Relaxed structures: P63/mmc K3As(10-10) on Fm-3m Tl2PtCl6(111)

2 cells of K3As(10-10) on 3 of Tl2PtCl6(111), with [1-21-3] along [1-21]; the film is strained by +3.2% and +1.1% in the plane and −1.1% along its normal. The learned potential PET-MAD placed the film on the substrate, for up to three pairs of terminations. DFT then relaxed up to 6 Å on each side of the interface, with the rest of the substrate held and the rest of the film rigid, and the same atoms of each slab alone.

The interface (20 As, 72 Cl, 60 K, 12 Pt and 24 Tl atoms), relaxed in r2SCAN+rVV10:
188
Lattice="0 11.8771 0 -10.2858 -5.9385 0 0 0 60.48" pbc="T T F"
Cl -6.854 -1.913 7.018
Cl -8.508 0.952 7.014
Cl -5.2 0.954 7.014
Cl -1.651 0.952 7.014
Cl -10.283 4.026 7.018
Cl -3.426 4.026 7.018
Cl -8.629 6.892 7.014
Cl -5.079 6.891 7.014
Cl -1.772 6.892 7.014
Tl -10.271 -1.982 7.115
Tl -6.842 3.957 7.115
Tl -3.414 9.895 7.115
Pt -6.856 -0.002 8.349
Pt -10.284 5.936 8.349
Pt -3.427 5.936 8.349
Cl -8.503 -0.951 9.71
Cl -5.216 -0.952 9.718
Cl -1.646 -0.951 9.71
Cl -6.864 1.898 9.713
Cl -0.006 1.898 9.713
Cl -8.645 4.986 9.718
Cl -5.074 4.987 9.71
Cl -1.787 4.986 9.718
Cl -3.435 7.836 9.713
Tl -6.858 -3.96 9.769
Tl -3.429 1.979 9.769
Tl 0 7.917 9.769
Cl -8.503 -3.009 12.648
Cl -5.212 -3.009 12.648
Tl -6.857 0 12.592
Tl 0 0 12.592
Cl -3.429 0.079 12.648
Cl -8.64 2.93 12.648
Cl -5.074 2.93 12.648
Cl -1.783 2.93 12.648
Tl -3.429 5.939 12.592
Cl -6.857 6.018 12.648
Cl 0 6.018 12.648
Cl -1.646 8.868 12.648
Pt -6.857 -3.959 13.992
Pt -3.429 1.979 13.992
Pt 0 7.918 13.992
Cl -8.503 -4.909 15.336
Cl -6.857 -2.059 15.336
Cl -8.64 1.029 15.336
Cl -5.074 1.029 15.336
Cl -1.783 1.029 15.336
Cl -3.429 3.88 15.336
Cl -5.212 6.968 15.336
Cl -1.646 6.968 15.336
Cl 0 9.818 15.336
Tl -3.429 -1.979 15.392
Tl -6.857 3.959 15.392
Tl 0 3.959 15.392
Tl -6.857 -3.959 18.191
Cl -8.64 -1.029 18.247
Cl -5.074 -1.029 18.247
Cl -1.783 -1.029 18.247
Tl -3.429 1.979 18.191
Cl -6.857 2.059 18.247
Cl 0 2.059 18.247
Cl -8.503 4.909 18.247
Cl -5.212 4.909 18.247
Cl -1.646 4.909 18.247
Tl 0 7.918 18.191
Cl -3.429 7.997 18.247
Pt -3.429 -1.979 19.591
Pt -6.857 3.959 19.591
Pt 0 3.959 19.591
Cl -8.64 -2.93 20.934
Cl -5.074 -2.93 20.934
Cl -3.429 -0.079 20.934
Cl -8.503 3.009 20.934
Cl -5.212 3.009 20.934
Cl -1.646 3.009 20.934
Cl -6.857 5.859 20.934
Cl 0 5.859 20.934
Cl -1.783 8.947 20.934
Tl -6.857 0 20.991
Tl 0 0 20.991
Tl -3.429 5.939 20.991
Tl -10.184 -2.055 23.622
Cl -10.27 3.792 23.609
Tl -3.227 9.995 23.641
Tl -7.102 4 23.671
Cl -3.478 3.982 23.679
Cl -1.8 6.848 23.719
Cl -5.077 6.911 23.811
Cl -6.704 -1.963 23.918
Cl -8.418 0.843 23.962
Cl -5.202 0.964 23.976
Cl -1.518 0.953 24.143
Cl -8.627 -4.906 24.195
Pt -3.423 5.879 25.094
Pt -6.781 -0.032 25.379
Pt -10.207 -5.677 25.668
Tl -0.141 8.066 25.795
Tl -3.37 2.102 26.116
Tl -6.642 7.995 26.238
Cl -1.66 4.878 26.343
Cl -5.13 4.908 26.403
Cl -3.367 7.825 26.568
Cl -8.444 -1.069 26.7
Cl -5.077 -0.913 26.804
Cl -6.817 1.951 26.822
Cl -1.522 -0.612 27.127
Cl -8.555 5.521 27.141
K -8.947 2.937 28.698
K -3.446 5.51 28.735
K -3.12 9.589 29.07
K -4.962 1.317 29.2
Cl -2.138 2.837 29.206
K -9.976 -1.216 29.268
K -10.26 -5.12 29.393
As -1.217 7.333 30.587
As -6.483 3.862 30.729
K -5.447 7.016 31.493
K -3.089 3.615 31.934
K -8.182 0.975 32.037
K -9.902 3.96 32.144
As -6.67 -1.925 32.282
As -1.341 0.78 32.55
K -3.963 -0.74 33.495
K -9.127 -3.501 33.588
K -1.549 6.863 33.7
K -6.482 3.864 33.853
K -7.412 -0.603 35.431
As -9.111 2.333 35.382
K -2.269 2.366 35.431
As -3.969 5.302 35.382
K -5.67 8.237 35.428
K -0.527 11.206 35.428
As -9.11 -3.605 37.12
As -3.967 -0.636 37.12
K -5.676 2.293 37.067
K -7.408 5.339 37.069
K -0.533 5.263 37.067
K -2.265 8.309 37.069
K -6.542 -2.116 38.737
K -1.399 0.853 38.737
K -9.113 2.336 38.69
K -3.97 5.305 38.69
As -6.54 3.818 40.31
As -1.397 6.787 40.31
K -9.983 -2.088 40.359
K -4.84 0.881 40.359
K -8.242 6.752 40.356
K -3.099 9.722 40.356
As -6.539 -2.12 42.048
K -8.247 0.809 41.995
As -1.396 0.849 42.048
K -3.104 3.778 41.995
K -9.979 3.855 41.997
K -4.836 6.824 41.997
K -6.542 3.82 43.618
K -1.399 6.79 43.618
K -9.114 -3.601 43.665
K -3.971 -0.631 43.665
As -9.111 2.333 45.238
As -3.969 5.302 45.238
K -7.412 -0.603 45.287
K -2.269 2.366 45.287
K -5.67 8.237 45.284
K -0.527 11.206 45.284
K -5.676 2.293 46.923
K -7.408 5.339 46.925
K -0.533 5.263 46.923
K -2.265 8.309 46.925
As -9.11 -3.605 46.975
As -3.967 -0.636 46.975
K -6.537 -2.126 48.51
K -1.394 0.843 48.51
K -9.116 2.333 48.594
K -3.973 5.302 48.594
K -9.993 -2.1 50.172
K -4.85 0.869 50.172
K -8.238 6.756 50.172
K -3.095 9.725 50.172
As -6.547 3.808 50.271
As -1.404 6.777 50.271
As -6.539 -2.127 51.77
As -1.396 0.843 51.77
K -8.207 0.735 51.908
K -3.064 3.705 51.908
K -10.015 3.922 51.919
K -4.872 6.892 51.919
K -9.111 -3.599 53.531
K -3.968 -0.629 53.531

The strained slab of P63/mmc K3As(10-10) alone (20 As and 60 K atoms), relaxed in r2SCAN+rVV10:
80
Lattice="0 11.8771 0 -10.2858 -5.9385 0 0 0 38.4" pbc="T T F"
K -9.221 2.449 6.862
K -4.076 5.406 6.85
K -10.086 -1.89 8.413
K -4.978 1.054 8.446
K -8.298 6.783 8.454
K -3.128 9.757 8.453
As -6.639 3.919 8.599
As -1.495 6.879 8.593
As -6.631 -2.009 10.11
As -1.483 0.946 10.11
K -8.319 0.927 10.21
K -3.161 3.897 10.192
K -10.065 3.964 10.23
K -4.944 6.929 10.205
K -9.21 -3.475 11.775
K -4.056 -0.515 11.778
K -6.618 3.934 11.857
K -1.485 6.893 11.852
K -7.5 -0.484 13.45
As -9.2 2.452 13.401
K -2.357 2.485 13.45
As -4.057 5.421 13.401
K -5.759 8.356 13.447
K -0.616 11.325 13.447
As -9.199 -3.486 15.139
As -4.056 -0.517 15.139
K -5.765 2.412 15.086
K -0.622 5.381 15.086
K -7.497 5.458 15.088
K -2.354 8.427 15.088
K -9.202 2.455 16.709
K -4.059 5.424 16.709
K -6.631 -1.997 16.756
K -1.488 0.972 16.756
As -6.629 3.937 18.329
As -1.486 6.906 18.329
K -10.072 -1.969 18.378
K -4.929 1 18.378
K -8.33 6.871 18.375
K -3.187 9.841 18.375
K -8.336 0.928 20.014
K -3.193 3.897 20.014
K -10.068 3.973 20.016
K -4.925 6.943 20.016
As -6.627 -2.001 20.066
As -1.484 0.968 20.066
K -6.63 3.939 21.637
K -1.487 6.909 21.637
K -9.203 -3.482 21.683
K -4.06 -0.513 21.683
K -7.5 -0.484 23.305
As -9.2 2.452 23.256
K -2.357 2.485 23.305
As -4.057 5.421 23.256
K -5.759 8.356 23.302
K -0.616 11.325 23.302
K -5.765 2.412 24.942
K -0.622 5.381 24.942
K -7.497 5.458 24.944
K -2.354 8.427 24.944
As -9.199 -3.486 24.994
As -4.056 -0.517 24.994
K -6.626 -2.007 26.529
K -1.483 0.962 26.529
K -9.205 2.452 26.613
K -4.062 5.421 26.613
K -10.082 -1.981 28.191
K -4.939 0.988 28.191
K -8.326 6.875 28.191
K -3.183 9.844 28.191
As -6.636 3.926 28.29
As -1.493 6.896 28.29
As -6.628 -2.008 29.789
As -1.485 0.962 29.789
K -8.296 0.854 29.927
K -3.153 3.824 29.927
K -10.104 4.041 29.938
K -4.961 7.011 29.938
K -9.2 -3.48 31.55
K -4.057 -0.51 31.55
